Relaxed crystal structures

CaBi3O4Br3 (I4mm), relaxed in r2SCAN+rVV10:
{"group": "I4mm", "cell": {"a": 3.922, "c": 28.501}, "sites": [["Ca", "2a", 0, 0, 0], ["Bi", "2a", 0, 0, 0.2719], ["Bi", "2a", 0, 0, 0.4202], ["Bi", "2a", 0, 0, 0.6844], ["O", "4b", 0, 0.5, 0.2307], ["O", "4b", 0, 0.5, 0.4546], ["Br", "2a", 0, 0, 0.1359], ["Br", "2a", 0, 0, 0.5528], ["Br", "2a", 0, 0, 0.8323]]}

LaBi2O4Br (P4/mmm), relaxed in r2SCAN+rVV10:
{"group": "P4/mmm", "cell": {"a": 3.961, "c": 9.28}, "sites": [["La", "1a", 0, 0, 0], ["O", "4i", 0, 0.5, 0.1629], ["Bi", "2h", 0.5, 0.5, 0.2772], ["Br", "1b", 0, 0, 0.5]]}

BiTe2O5Br (P4/mmm), relaxed in r2SCAN+rVV10:
{"group": "P4/mmm", "cell": {"a": 3.956, "c": 8.661}, "sites": [["Bi", "1a", 0, 0, 0], ["O", "4i", 0, 0.5, 0.1808], ["Te", "2h", 0.5, 0.5, 0.2506], ["O", "1c", 0.5, 0.5, 0], ["Br", "1b", 0, 0, 0.5]]}

Bi2AuO4Br (P4/mbm), relaxed in r2SCAN+rVV10:
{"group": "P4/mbm", "cell": {"a": 5.447, "c": 9.256}, "sites": [["Au", "2d", 0, 0.5, 0], ["Br", "2c", 0, 0.5, 0.5], ["Bi", "4e", 0, 0, 0.2617], ["O", "8k", 0.1846, 0.6846, 0.1529]]}

Bi2GaO4Br (P4/nbm), relaxed in r2SCAN+rVV10:
{"group": "P4/nbm", "origin": 1, "cell": {"a": 5.378, "c": 8.964}, "sites": [["Ga", "2c", 0, 0.5, 0], ["Br", "2d", 0, 0.5, 0.5], ["Bi", "4g", 0, 0, 0.2555], ["O", "8m", 0.1875, 0.6875, 0.1381]]}

Bi2AlO4Br (P4/nbm), relaxed in r2SCAN+rVV10:
{"group": "P4/nbm", "origin": 1, "cell": {"a": 5.348, "c": 8.896}, "sites": [["Al", "2c", 0, 0.5, 0], ["Br", "2d", 0, 0.5, 0.5], ["Bi", "4g", 0, 0, 0.2521], ["O", "8m", 0.1808, 0.6808, 0.1339]]}

Bi2AuO4Br (I4/mcm), relaxed in r2SCAN+rVV10:
{"group": "I4/mcm", "cell": {"a": 5.447, "c": 18.501}, "sites": [["Au", "4d", 0, 0.5, 0], ["Br", "4b", 0, 0.5, 0.25], ["Bi", "8f", 0, 0, 0.1309], ["O", "16l", 0.1845, 0.6845, 0.0765]]}
